Relaxed structures from a DFT study of the Pt adatom on Al-terminated fluorite PtAl2(111)

They can include metastable forms and reference structures, such as a clean host or a free molecule. Learned potentials proposed many of the starting structures, and made any amorphous part.

A slab (Al54Pt28), relaxed in r2SCAN with the first 27 atoms held:
82
Lattice="-6.2638 10.8492 0 -12.5275 0 0 0 0 24" pbc="T T F"
Al -8.352 0 6.5
Al -4.176 0 6.5
Al 0 0 6.5
Al -10.44 3.616 6.5
Al -6.264 3.616 6.5
Al -2.088 3.616 6.5
Al -12.527 7.233 6.5
Al -8.352 7.233 6.5
Al -4.176 7.233 6.5
Pt -12.527 2.411 7.352
Pt -8.352 2.411 7.352
Pt -4.176 2.411 7.352
Pt -14.615 6.027 7.352
Pt -10.44 6.027 7.352
Pt -6.264 6.027 7.352
Pt -16.703 9.644 7.352
Pt -12.527 9.644 7.352
Pt -8.352 9.644 7.352
Al -10.44 1.206 8.205
Al -6.264 1.206 8.205
Al -2.088 1.206 8.205
Al -12.527 4.822 8.205
Al -8.352 4.822 8.205
Al -4.176 4.822 8.205
Al -14.615 8.438 8.205
Al -10.44 8.438 8.205
Al -6.264 8.438 8.205
Al -12.53 2.412 9.878
Al -8.35 2.412 9.878
Al -4.176 2.418 9.881
Al -14.622 6.023 9.881
Al -10.44 6.021 9.884
Al -6.257 6.023 9.881
Al -16.704 9.641 9.878
Al -12.533 9.646 9.884
Al -8.347 9.646 9.884
Pt -10.44 1.205 10.711
Pt -6.265 1.214 10.736
Pt -2.087 1.214 10.736
Pt -12.534 4.816 10.736
Pt -8.345 4.816 10.736
Pt -4.176 4.822 10.743
Pt -14.624 8.435 10.736
Pt -10.44 8.438 10.741
Pt -6.256 8.435 10.736
Al -4.176 0.007 11.545
Al -12.534 7.229 11.545
Al -8.346 7.229 11.545
Al -10.44 3.644 11.576
Al -6.258 3.62 11.561
Al -2.094 3.62 11.561
Al -4.176 7.226 11.561
Al -14.592 10.835 11.576
Al -6.288 10.835 11.576
Al -10.44 1.205 13.139
Al -6.297 1.21 13.284
Al -2.055 1.21 13.284
Al -12.516 4.791 13.284
Al -8.364 4.79 13.285
Al -4.176 4.822 13.297
Al -10.44 8.438 13.268
Al -14.637 8.464 13.284
Al -6.243 8.464 13.284
Pt -4.176 0.014 14.061
Pt -14.595 3.604 14.099
Pt -10.44 3.647 14.119
Pt -6.285 3.604 14.099
Pt -12.54 7.225 14.061
Pt -8.34 7.225 14.061
Pt -16.704 7.257 14.099
Pt -14.59 10.834 14.119
Pt -6.291 10.834 14.119
Al -4.176 2.416 14.678
Al -14.62 6.024 14.677
Al -10.44 6.045 14.668
Al -6.259 6.024 14.677
Al -12.513 9.635 14.667
Al -8.367 9.635 14.667
Al -12.546 2.421 14.955
Al -8.335 2.421 14.955
Al -16.704 9.623 14.955
Pt -10.44 1.205 15.536

A slab (Al54Pt28), relaxed in r2SCAN with the first 27 atoms held:
82
Lattice="-6.2638 10.8492 0 -12.5275 0 0 0 0 24" pbc="T T F"
Al -8.352 0 6.5
Al -4.176 0 6.5
Al 0 0 6.5
Al -10.44 3.616 6.5
Al -6.264 3.616 6.5
Al -2.088 3.616 6.5
Al -12.527 7.233 6.5
Al -8.352 7.233 6.5
Al -4.176 7.233 6.5
Pt -12.527 2.411 7.352
Pt -8.352 2.411 7.352
Pt -4.176 2.411 7.352
Pt -14.615 6.027 7.352
Pt -10.44 6.027 7.352
Pt -6.264 6.027 7.352
Pt -16.703 9.644 7.352
Pt -12.527 9.644 7.352
Pt -8.352 9.644 7.352
Al -10.44 1.206 8.205
Al -6.264 1.206 8.205
Al -2.088 1.206 8.205
Al -12.527 4.822 8.205
Al -8.352 4.822 8.205
Al -4.176 4.822 8.205
Al -14.615 8.438 8.205
Al -10.44 8.438 8.205
Al -6.264 8.438 8.205
Al -12.545 2.401 9.87
Al -8.334 2.401 9.87
Al -4.176 2.415 9.891
Al -14.643 6.043 9.882
Al -10.44 6.047 9.87
Al -6.236 6.043 9.882
Al -16.703 9.611 9.882
Al -12.531 9.642 9.891
Al -8.348 9.642 9.891
Pt -10.44 1.165 10.689
Pt -12.562 4.841 10.689
Pt -8.318 4.841 10.689
Pt -6.265 1.206 10.761
Pt -2.087 1.206 10.761
Pt -4.176 4.821 10.76
Pt -14.615 8.438 10.76
Pt -10.44 8.437 10.761
Pt -6.264 8.438 10.76
Al -10.44 3.616 11.343
Al -4.176 0 11.568
Al -6.259 3.619 11.575
Al -2.093 3.619 11.575
Al -12.533 7.235 11.575
Al -8.347 7.235 11.575
Al -4.176 7.232 11.586
Al -14.615 10.843 11.575
Al -6.264 10.843 11.575
Al -10.44 1.181 13.209
Al -12.548 4.833 13.21
Al -8.331 4.833 13.21
Al -6.299 1.226 13.316
Al -2.053 1.225 13.316
Al -4.176 4.81 13.315
Al -14.605 8.444 13.315
Al -10.44 8.397 13.316
Al -6.274 8.444 13.316
Pt -10.439 3.616 13.748
Pt -12.512 0.045 14.122
Pt -8.368 0.044 14.122
Pt -4.176 -0.001 14.079
Pt -14.568 3.608 14.122
Pt -6.31 3.608 14.122
Pt -12.497 7.196 14.121
Pt -8.383 7.196 14.122
Pt -4.176 7.233 14.118
Al -4.176 2.418 14.686
Al -14.602 6.019 14.724
Al -6.277 6.019 14.724
Al -12.534 9.639 14.686
Al -8.346 9.639 14.687
Al -16.703 9.659 14.724
Al -12.397 2.486 14.936
Al -8.481 2.485 14.935
Al -10.44 5.876 14.937
Pt -10.44 3.616 16.318
